Relaxed structures: P6/mmm LaZn5(10-10) on P-3m1 MgBr2(0001)

4 cells of LaZn5(10-10) on 7 of MgBr2(0001), with [1-213] along [1-100]; the film is strained by +1.1% and −3.1% in the plane and +1.1% along its normal. The learned potential PET-MAD placed the film on the substrate, for up to three pairs of terminations. DFT then relaxed up to 6 Å on each side of the interface, with the rest of the substrate held and the rest of the film rigid, and the same atoms of each slab alone.

The interface (42 Br, 12 La, 21 Mg and 60 Zn atoms), relaxed in r2SCAN+rVV10:
135
Lattice="0 6.6227 0 -13.3827 -3.3114 0 0 0 44.8" pbc="T T F"
Br -11.469 -2.206 7.015
Br -13.381 1.105 7.015
Br -9.557 1.105 7.015
Br -5.733 1.105 7.015
Br -1.91 1.105 7.015
Br -7.645 4.416 7.015
Br -3.821 4.416 7.015
Mg -11.471 0.002 8.518
Mg -7.647 0.002 8.518
Mg -3.823 0.002 8.518
Mg 0 0.002 8.518
Mg -9.559 3.314 8.518
Mg -5.735 3.314 8.518
Mg -1.912 3.314 8.518
Br -13.38 -1.103 10.013
Br -9.557 -1.103 10.013
Br -5.733 -1.103 10.013
Br -11.468 2.209 10.013
Br -7.645 2.209 10.013
Br -3.821 2.209 10.013
Br -1.909 5.52 10.013
Br -11.471 -2.208 13.273
Br -9.559 1.104 13.273
Br -5.735 1.104 13.273
Br -1.912 1.104 13.273
Br -7.647 4.415 13.273
Br -3.824 4.415 13.273
Br 0 4.415 13.273
Mg -11.471 0 14.77
Mg -7.647 0 14.77
Mg -3.824 0 14.77
Mg 0 0 14.77
Mg -9.559 3.311 14.77
Mg -5.735 3.311 14.77
Mg -1.912 3.311 14.77
Br -9.559 -1.104 16.267
Br -5.735 -1.104 16.267
Br -11.471 2.208 16.267
Br -7.647 2.208 16.267
Br -3.824 2.208 16.267
Br 0 2.208 16.267
Br -1.912 5.519 16.267
Br -0.014 4.39 19.342
Br -11.448 -2.248 19.355
Br -9.556 1.098 19.375
Br -5.729 1.109 19.408
Br -1.946 1.086 19.385
Br -7.675 4.444 19.366
Br -3.811 4.41 19.43
Mg -11.479 -0.029 20.823
Mg -13.38 3.283 20.826
Mg -7.656 0.022 20.889
Mg -3.836 -0.016 20.915
Mg -9.564 3.301 20.88
Mg -5.783 3.344 20.858
Mg -1.868 3.279 20.893
Br -13.349 -1.165 22.326
Br -9.559 -1.091 22.405
Br -5.784 -1.099 22.397
Br -11.485 2.141 22.373
Br -3.838 2.211 22.385
Br -7.664 2.266 22.372
Br -1.883 5.501 22.391
La -10.723 0.327 25.584
La -7.392 4.453 25.565
La -0.719 6.127 25.605
Zn -7.394 1.102 25.676
La -4.033 1.971 25.661
Zn -0.721 2.828 25.671
Zn -10.724 3.657 25.69
Zn -4.038 5.281 25.687
Zn -12.41 -1.73 27.094
Zn -5.728 -0.123 27.121
Zn -9.056 2.389 27.096
Zn -2.366 4.062 27.135
Zn -9.886 -1.947 27.941
Zn -8.246 0.105 27.947
Zn -13.228 0.547 27.93
Zn -1.546 1.757 27.935
Zn -6.54 2.191 27.912
Zn -11.59 2.591 27.914
Zn -4.893 4.228 27.944
Zn -3.203 -0.283 27.953
Zn -10.738 0.324 28.677
Zn -4.048 1.974 28.737
Zn -7.39 4.457 28.664
Zn -0.702 6.115 28.694
La -12.409 -1.753 30.239
La -5.726 -0.095 30.245
La -9.065 2.395 30.241
La -2.37 4.044 30.25
Zn -9.065 -0.922 30.264
Zn -2.367 0.73 30.277
Zn -12.406 1.564 30.265
Zn -5.732 3.221 30.271
Zn -10.739 0.32 31.866
Zn -4.048 1.976 31.866
Zn -7.394 4.459 31.866
Zn -0.702 6.115 31.866
Zn -9.9 -1.958 32.638
Zn -3.209 -0.303 32.638
Zn -8.229 0.113 32.641
Zn -13.246 0.525 32.638
Zn -1.538 1.769 32.641
Zn -6.555 2.181 32.638
Zn -11.575 2.597 32.641
Zn -4.884 4.253 32.641
Zn -12.414 -1.751 33.37
Zn -5.722 -0.096 33.37
Zn -9.068 2.388 33.37
Zn -2.377 4.044 33.37
La -10.736 0.318 34.933
La -4.045 1.974 34.933
La -7.391 4.457 34.933
La -0.699 6.113 34.933
Zn -7.392 1.144 34.97
Zn -0.7 2.8 34.97
Zn -10.737 3.628 34.97
Zn -4.046 5.283 34.97
Zn -12.414 -1.753 36.849
Zn -5.723 -0.097 36.849
Zn -9.069 2.386 36.849
Zn -2.377 4.042 36.849
Zn -9.872 -1.916 37.179
Zn -3.18 -0.261 37.179
Zn -8.266 0.065 37.175
Zn -13.217 0.567 37.179
Zn -1.575 1.72 37.175
Zn -6.526 2.223 37.179
Zn -11.612 2.548 37.175
Zn -4.921 4.204 37.175
Zn -10.745 0.316 37.938
Zn -4.053 1.972 37.938
Zn -7.399 4.455 37.938
Zn -0.708 6.111 37.938

The strained slab of P6/mmm LaZn5(10-10) alone (12 La and 60 Zn atoms), relaxed in r2SCAN+rVV10:
72
Lattice="0 6.6227 0 -13.3827 -3.3114 0 0 0 25.6" pbc="T T F"
La -10.741 0.318 6.624
La -4.05 1.974 6.624
La -7.396 4.457 6.624
La -0.704 6.113 6.624
Zn -7.395 1.147 6.664
Zn -0.703 2.803 6.664
Zn -10.74 3.631 6.664
Zn -4.049 5.287 6.664
Zn -12.414 -1.751 8.151
Zn -5.723 -0.095 8.151
Zn -9.068 2.388 8.151
Zn -2.377 4.044 8.151
Zn -9.891 -1.943 8.946
Zn -3.2 -0.287 8.946
Zn -8.243 0.098 8.947
Zn -13.237 0.541 8.946
Zn -1.552 1.754 8.947
Zn -6.546 2.196 8.946
Zn -11.589 2.582 8.947
Zn -4.898 4.238 8.947
Zn -10.739 0.32 9.728
Zn -4.048 1.976 9.728
Zn -7.394 4.46 9.728
Zn -0.702 6.115 9.728
La -12.412 -1.749 11.284
Zn -9.067 -0.922 11.301
La -5.72 -0.094 11.284
Zn -2.376 0.734 11.301
Zn -12.413 1.562 11.301
La -9.066 2.39 11.284
Zn -5.721 3.217 11.301
La -2.375 4.046 11.284
Zn -10.74 0.321 12.898
Zn -4.049 1.977 12.898
Zn -7.394 4.46 12.898
Zn -0.703 6.116 12.898
Zn -9.901 -1.958 13.67
Zn -3.21 -0.302 13.67
Zn -8.23 0.114 13.673
Zn -13.247 0.526 13.67
Zn -1.539 1.77 13.673
Zn -6.556 2.182 13.67
Zn -11.576 2.598 13.673
Zn -4.884 4.253 13.673
Zn -12.414 -1.751 14.402
Zn -5.723 -0.095 14.402
Zn -9.069 2.389 14.402
Zn -2.377 4.044 14.402
La -10.737 0.319 15.965
Zn -7.393 1.145 16.002
La -4.046 1.974 15.965
Zn -0.701 2.801 16.002
Zn -10.738 3.628 16.002
La -7.392 4.458 15.965
Zn -4.047 5.284 16.002
La -0.7 6.114 15.965
Zn -12.415 -1.752 17.881
Zn -5.724 -0.096 17.881
Zn -9.07 2.387 17.881
Zn -2.378 4.043 17.881
Zn -9.872 -1.916 18.211
Zn -3.181 -0.26 18.211
Zn -8.267 0.066 18.207
Zn -13.218 0.568 18.211
Zn -1.576 1.721 18.207
Zn -6.527 2.224 18.211
Zn -11.613 2.549 18.207
Zn -4.922 4.205 18.207
Zn -10.745 0.317 18.97
Zn -4.054 1.973 18.97
Zn -7.4 4.456 18.97
Zn -0.708 6.112 18.97

The interface (42 Br, 12 La, 21 Mg and 60 Zn atoms), relaxed in r2SCAN+rVV10:
135
Lattice="0 6.6227 0 -13.3827 -3.3114 0 0 0 44.8" pbc="T T F"
Br -11.469 -2.206 7.108
Br -13.381 1.105 7.108
Br -9.557 1.105 7.108
Br -5.733 1.105 7.108
Br -1.91 1.105 7.108
Br -7.645 4.416 7.108
Br -3.821 4.416 7.108
Mg -11.471 0.002 8.611
Mg -7.647 0.002 8.611
Mg -3.823 0.002 8.611
Mg 0 0.002 8.611
Mg -9.559 3.314 8.611
Mg -5.735 3.314 8.611
Mg -1.912 3.314 8.611
Br -13.38 -1.103 10.106
Br -9.557 -1.103 10.106
Br -5.733 -1.103 10.106
Br -11.468 2.209 10.106
Br -7.645 2.209 10.106
Br -3.821 2.209 10.106
Br -1.909 5.52 10.106
Br -11.471 -2.208 13.366
Br -9.559 1.104 13.366
Br -5.735 1.104 13.366
Br -1.912 1.104 13.366
Br -7.647 4.415 13.366
Br -3.824 4.415 13.366
Br 0 4.415 13.366
Mg -11.471 0 14.863
Mg -7.647 0 14.863
Mg -3.824 0 14.863
Mg 0 0 14.863
Mg -9.559 3.311 14.863
Mg -5.735 3.311 14.863
Mg -1.912 3.311 14.863
Br -9.559 -1.104 16.36
Br -5.735 -1.104 16.36
Br -11.471 2.208 16.36
Br -7.647 2.208 16.36
Br -3.824 2.208 16.36
Br 0 2.208 16.36
Br -1.912 5.519 16.36
Br -11.48 -2.214 19.498
Br -9.559 1.098 19.501
Br -5.733 1.102 19.533
Br -7.652 4.415 19.513
Br -0.028 4.409 19.518
Br -1.935 1.091 19.555
Br -3.816 4.398 19.57
Mg -11.479 -0.003 20.987
Mg -7.661 -0.002 21.014
Mg -3.842 -0.011 21.05
Mg -13.373 3.304 21.014
Mg -9.572 3.306 20.999
Mg -5.761 3.306 21.029
Mg -1.9 3.293 21.059
Br -13.369 -1.118 22.505
Br -9.575 -1.107 22.5
Br -5.76 -1.107 22.513
Br -11.472 2.192 22.488
Br -7.667 2.214 22.508
Br -3.851 2.185 22.564
Br -1.894 5.512 22.557
Zn -11.077 -0.14 25.583
Zn -4.383 1.534 25.562
Zn -7.742 4.001 25.587
Zn -1.059 5.652 25.558
Zn -12.76 -2.21 25.983
Zn -6.061 -0.546 25.958
Zn -9.411 1.932 26.009
Zn -2.72 3.592 26.125
Zn -10.26 -2.414 26.328
Zn -3.573 -0.74 26.33
Zn -8.554 -0.344 26.322
Zn -1.874 1.299 26.334
Zn -6.901 1.727 26.33
Zn -11.919 2.133 26.322
Zn -0.207 3.386 26.327
Zn -5.234 3.801 26.335
La -11.08 -0.139 28.601
Zn -7.735 0.689 28.588
La -4.389 1.531 28.595
Zn -1.049 2.345 28.582
Zn -11.089 3.173 28.585
La -7.745 3.998 28.605
Zn -4.393 4.836 28.586
La -1.054 5.651 28.591
Zn -12.762 -2.209 30.181
Zn -6.062 -0.549 30.183
Zn -9.414 1.931 30.184
Zn -2.719 3.59 30.187
Zn -10.25 -2.413 30.962
Zn -3.558 -0.757 30.962
Zn -8.575 -0.346 30.959
Zn -1.884 1.31 30.959
Zn -6.904 1.726 30.962
Zn -11.921 2.138 30.959
Zn -0.213 3.382 30.962
Zn -5.229 3.794 30.959
Zn -11.087 -0.138 31.733
Zn -4.396 1.518 31.733
Zn -7.742 4.001 31.733
Zn -1.05 5.657 31.733
La -12.759 -2.206 33.289
Zn -9.415 -1.381 33.286
La -6.068 -0.55 33.289
Zn -2.724 0.275 33.286
Zn -12.761 1.103 33.286
La -9.413 1.933 33.289
Zn -6.07 2.759 33.286
La -2.722 3.589 33.289
Zn -11.089 -0.136 34.866
Zn -4.398 1.52 34.866
Zn -7.744 4.003 34.866
Zn -1.052 5.659 34.866
Zn -10.236 -2.394 35.618
Zn -3.545 -0.738 35.618
Zn -8.601 -0.368 35.634
Zn -1.91 1.288 35.634
Zn -6.89 1.745 35.618
Zn -11.947 2.116 35.634
Zn -0.199 3.401 35.618
Zn -5.255 3.772 35.634
Zn -12.76 -2.203 36.395
Zn -6.069 -0.547 36.395
Zn -9.414 1.936 36.395
Zn -2.723 3.592 36.395
Zn -7.741 0.687 37.87
Zn -1.05 2.342 37.87
Zn -11.087 3.17 37.87
Zn -4.396 4.826 37.87
La -11.086 -0.138 37.99
La -4.394 1.517 37.99
La -7.74 4.001 37.99
La -1.049 5.657 37.99

The strained slab of P6/mmm LaZn5(10-10) alone (12 La and 60 Zn atoms), relaxed in r2SCAN+rVV10:
72
Lattice="0 6.6227 0 -13.3827 -3.3114 0 0 0 25.6" pbc="T T F"
Zn -11.084 -0.137 6.539
Zn -4.393 1.519 6.539
Zn -7.739 4.002 6.54
Zn -1.047 5.658 6.539
Zn -12.756 -2.206 6.95
Zn -6.066 -0.55 6.948
Zn -9.411 1.933 6.948
Zn -2.72 3.589 6.95
Zn -10.25 -2.406 7.307
Zn -3.559 -0.749 7.307
Zn -8.572 -0.351 7.306
Zn -1.88 1.304 7.307
Zn -6.905 1.734 7.306
Zn -11.917 2.132 7.306
Zn -0.213 3.39 7.308
Zn -5.226 3.788 7.306
La -11.084 -0.136 9.569
Zn -7.737 0.692 9.572
La -4.392 1.52 9.569
Zn -1.046 2.348 9.572
Zn -11.082 3.175 9.572
La -7.738 4.004 9.569
Zn -4.391 4.831 9.572
La -1.046 5.659 9.569
Zn -12.756 -2.206 11.161
Zn -6.065 -0.55 11.161
Zn -9.41 1.933 11.16
Zn -2.719 3.589 11.161
Zn -10.248 -2.412 11.94
Zn -3.556 -0.756 11.94
Zn -8.573 -0.344 11.937
Zn -1.882 1.312 11.937
Zn -6.902 1.728 11.94
Zn -11.919 2.139 11.937
Zn -0.211 3.383 11.94
Zn -5.227 3.795 11.937
Zn -11.085 -0.136 12.711
Zn -4.394 1.519 12.711
Zn -7.74 4.003 12.711
Zn -1.048 5.659 12.711
La -12.757 -2.205 14.267
Zn -9.413 -1.379 14.264
La -6.066 -0.549 14.267
Zn -2.722 0.277 14.264
Zn -12.759 1.104 14.264
La -9.411 1.935 14.267
Zn -6.067 2.76 14.264
La -2.72 3.59 14.267
Zn -11.087 -0.135 15.844
Zn -4.396 1.521 15.844
Zn -7.742 4.005 15.844
Zn -1.05 5.66 15.844
Zn -10.234 -2.393 16.596
Zn -3.542 -0.737 16.596
Zn -8.599 -0.366 16.612
Zn -1.908 1.29 16.612
Zn -6.888 1.747 16.596
Zn -11.945 2.117 16.612
Zn -0.197 3.402 16.596
Zn -5.253 3.773 16.612
Zn -12.758 -2.201 17.373
Zn -6.066 -0.546 17.373
Zn -9.412 1.938 17.373
Zn -2.721 3.593 17.373
Zn -7.739 0.688 18.848
Zn -1.048 2.344 18.848
Zn -11.085 3.172 18.848
Zn -4.394 4.827 18.848
La -11.084 -0.137 18.968
La -4.392 1.519 18.968
La -7.738 4.002 18.968
La -1.047 5.658 18.968

The interface (42 Br, 12 La, 21 Mg and 60 Zn atoms), relaxed in r2SCAN+rVV10:
135
Lattice="0 6.6227 0 -13.3827 -3.3114 0 0 0 44.8" pbc="T T F"
Br -11.469 -2.206 6.809
Br -13.381 1.105 6.809
Br -9.557 1.105 6.809
Br -5.733 1.105 6.809
Br -1.91 1.105 6.809
Br -7.645 4.416 6.809
Br -3.821 4.416 6.809
Mg -11.471 0.002 8.312
Mg -7.647 0.002 8.312
Mg -3.823 0.002 8.312
Mg 0 0.002 8.312
Mg -9.559 3.314 8.312
Mg -5.735 3.314 8.312
Mg -1.912 3.314 8.312
Br -13.38 -1.103 9.807
Br -9.557 -1.103 9.807
Br -5.733 -1.103 9.807
Br -11.468 2.209 9.807
Br -7.645 2.209 9.807
Br -3.821 2.209 9.807
Br -1.909 5.52 9.807
Br -11.471 -2.208 13.067
Br -9.559 1.104 13.067
Br -5.735 1.104 13.067
Br -1.912 1.104 13.067
Br -7.647 4.415 13.067
Br -3.824 4.415 13.067
Br 0 4.415 13.067
Mg -11.471 0 14.564
Mg -7.647 0 14.564
Mg -3.824 0 14.564
Mg 0 0 14.564
Mg -9.559 3.311 14.564
Mg -5.735 3.311 14.564
Mg -1.912 3.311 14.564
Br -9.559 -1.104 16.062
Br -5.735 -1.104 16.062
Br -11.471 2.208 16.062
Br -7.647 2.208 16.062
Br -3.824 2.208 16.062
Br 0 2.208 16.062
Br -1.912 5.519 16.062
Br -11.488 -2.189 19.224
Br -13.379 1.115 19.228
Br -9.583 1.114 19.196
Br -5.724 1.123 19.216
Br -1.917 1.122 19.225
Br -7.643 4.415 19.201
Br -3.832 4.438 19.215
Mg -11.487 0.022 20.733
Mg -7.637 0.008 20.659
Mg -3.827 0.019 20.73
Mg -0.008 0.012 20.728
Mg -9.578 3.315 20.682
Mg -5.729 3.338 20.72
Mg -1.919 3.324 20.715
Br -9.537 -1.08 22.164
Br -5.753 -1.086 22.23
Br -11.462 2.231 22.239
Br -7.674 2.202 22.171
Br -3.832 2.241 22.224
Br -0.01 2.208 22.234
Br -1.921 5.531 22.195
Zn -3.49 0.216 25.103
Zn -6.765 2.814 25.144
Zn -0.176 4.396 25.087
Zn -10.264 -1.507 25.176
Zn -11.875 -0.175 26.565
La -8.515 0.661 26.609
Zn -5.168 1.481 26.569
La -1.824 2.308 26.601
La -11.882 3.093 26.641
Zn -8.513 3.965 26.559
La -5.163 4.825 26.638
Zn -1.826 5.621 26.589
Zn -10.188 -1.419 28.192
Zn -3.489 0.259 28.205
Zn -6.848 2.727 28.196
Zn -0.167 4.356 28.206
Zn -7.677 -1.612 28.905
Zn -12.7 -1.23 28.906
Zn -0.982 0.035 28.923
Zn -6.016 0.445 28.912
Zn -11.02 0.861 28.911
Zn -4.334 2.535 28.908
Zn -9.363 2.92 28.905
Zn -2.674 4.582 28.922
Zn -8.518 0.655 29.699
Zn -1.826 2.309 29.693
Zn -11.86 3.13 29.717
Zn -5.177 4.797 29.714
La -10.191 -1.416 31.309
Zn -6.845 -0.589 31.309
La -3.5 0.24 31.309
Zn -0.153 1.067 31.309
Zn -10.19 1.895 31.309
La -6.846 2.723 31.309
Zn -3.499 3.551 31.309
La -0.154 4.379 31.309
Zn -8.52 0.655 32.903
Zn -1.828 2.311 32.903
Zn -11.865 3.138 32.903
Zn -5.174 4.794 32.903
Zn -7.677 -1.617 33.637
Zn -12.71 -1.215 33.637
Zn -0.986 0.039 33.637
Zn -6.019 0.44 33.637
Zn -11.023 0.867 33.637
Zn -4.331 2.522 33.637
Zn -9.364 2.924 33.637
Zn -2.673 4.58 33.637
Zn -10.196 -1.417 34.401
Zn -3.505 0.239 34.401
Zn -6.851 2.722 34.401
Zn -0.159 4.378 34.401
Zn -11.867 -0.175 35.9
Zn -5.175 1.481 35.9
Zn -8.521 3.964 35.9
Zn -1.83 5.62 35.9
La -8.521 0.652 36.052
La -1.83 2.308 36.052
La -11.867 3.136 36.052
La -5.175 4.792 36.052
Zn -10.195 -1.417 37.761
Zn -3.503 0.239 37.761
Zn -6.849 2.722 37.761
Zn -0.158 4.378 37.761
Zn -7.671 -1.553 38.115
Zn -12.717 -1.283 38.115
Zn -0.98 0.103 38.115
Zn -6.025 0.372 38.115
Zn -11.017 0.931 38.115
Zn -4.325 2.587 38.115
Zn -9.371 2.856 38.115
Zn -2.68 4.512 38.115

The strained slab of P6/mmm LaZn5(10-10) alone (12 La and 60 Zn atoms), relaxed in r2SCAN+rVV10:
72
Lattice="0 6.6227 0 -13.3827 -3.3114 0 0 0 26.88" pbc="T T F"
Zn -10.185 -1.422 6.891
Zn -3.491 0.232 6.889
Zn -6.837 2.716 6.889
Zn -0.148 4.373 6.885
Zn -11.86 -0.174 8.387
La -8.52 0.655 8.418
Zn -5.165 1.482 8.388
La -1.829 2.312 8.417
La -11.867 3.137 8.418
Zn -8.511 3.966 8.387
La -5.176 4.795 8.418
Zn -1.819 5.621 8.389
Zn -10.19 -1.417 9.995
Zn -3.497 0.239 9.996
Zn -6.843 2.722 9.996
Zn -0.152 4.378 9.996
Zn -7.674 -1.614 10.722
Zn -12.704 -1.217 10.722
Zn -0.982 0.042 10.723
Zn -6.013 0.44 10.721
Zn -11.019 0.869 10.722
Zn -4.328 2.526 10.722
Zn -9.359 2.923 10.721
Zn -2.668 4.579 10.722
Zn -8.515 0.656 11.504
Zn -1.824 2.311 11.504
Zn -11.86 3.139 11.504
Zn -5.17 4.795 11.504
La -10.188 -1.413 13.106
Zn -6.842 -0.586 13.106
La -3.497 0.242 13.106
Zn -0.15 1.07 13.106
Zn -10.187 1.897 13.106
La -6.843 2.726 13.106
Zn -3.496 3.553 13.106
La -0.151 4.382 13.106
Zn -8.517 0.657 14.7
Zn -1.825 2.313 14.7
Zn -11.862 3.141 14.7
Zn -5.171 4.797 14.7
Zn -7.674 -1.614 15.434
Zn -12.707 -1.213 15.434
Zn -0.982 0.041 15.434
Zn -6.016 0.443 15.434
Zn -11.019 0.869 15.434
Zn -4.328 2.525 15.434
Zn -9.361 2.926 15.434
Zn -2.67 4.582 15.434
Zn -10.193 -1.414 16.199
Zn -3.502 0.241 16.199
Zn -6.847 2.725 16.199
Zn -0.156 4.38 16.199
Zn -11.864 -0.172 17.697
Zn -5.172 1.483 17.697
Zn -8.518 3.967 17.697
Zn -1.827 5.623 17.697
La -8.518 0.655 17.85
La -1.827 2.311 17.85
La -11.864 3.138 17.85
La -5.172 4.794 17.85
Zn -10.192 -1.414 19.559
Zn -3.5 0.242 19.559
Zn -6.846 2.725 19.559
Zn -0.155 4.381 19.559
Zn -7.668 -1.55 19.912
Zn -12.714 -1.281 19.912
Zn -0.977 0.106 19.912
Zn -6.022 0.375 19.912
Zn -11.014 0.934 19.912
Zn -4.322 2.589 19.912
Zn -9.368 2.859 19.912
Zn -2.677 4.514 19.912
